Relaxed structures from a DFT study of gaseous BCl3(PH3); name: trichloro(phosphine)boron

They can include metastable forms and fragments. An ion may have rearranged or come apart. Learned potentials proposed many of the starting structures.

The neutral form of BCl3(PH3) (1 B, 3 Cl, 3 H and 1 P atoms, singlet), relaxed in ωB97X-D3(BJ):
8
pbc="F F F"
B 0.544 0.074 -0.886
Cl -0.398 -0.936 -2.077
Cl 0.55 1.86 -1.262
Cl 2.185 -0.604 -0.464
P -0.489 -0.067 0.797
H -1.807 0.402 0.72
H -0.632 -1.369 1.293
H 0.048 0.64 1.88

The cation of BCl3(PH3) (1 B, 3 Cl, 3 H and 1 P atoms, charge +1, doublet), relaxed in ωB97X-D3(BJ):
8
pbc="F F F"
B 1.823 -0.433 -0.343
Cl 0.647 -1.399 -1.182
Cl 1.216 0.884 0.703
Cl 3.501 -0.676 -0.46
P -1.437 0.45 0.204
H -2.297 0.232 -0.883
H -1.557 -0.64 1.071
H -1.897 1.582 0.89

The anion of BCl3(PH3) (1 B, 3 Cl, 3 H and 1 P atoms, charge -1, doublet), relaxed in ωB97X-D3(BJ):
8
pbc="F F F"
B 0.765 -0.055 -0.747
Cl 0.35 -1.22 -2.129
Cl 1.274 1.608 -1.389
Cl 2.101 -0.774 0.337
P -0.961 0.207 0.405
H -2.311 0.454 1.146
H -0.932 -1.106 0.931
H -0.286 0.887 1.446
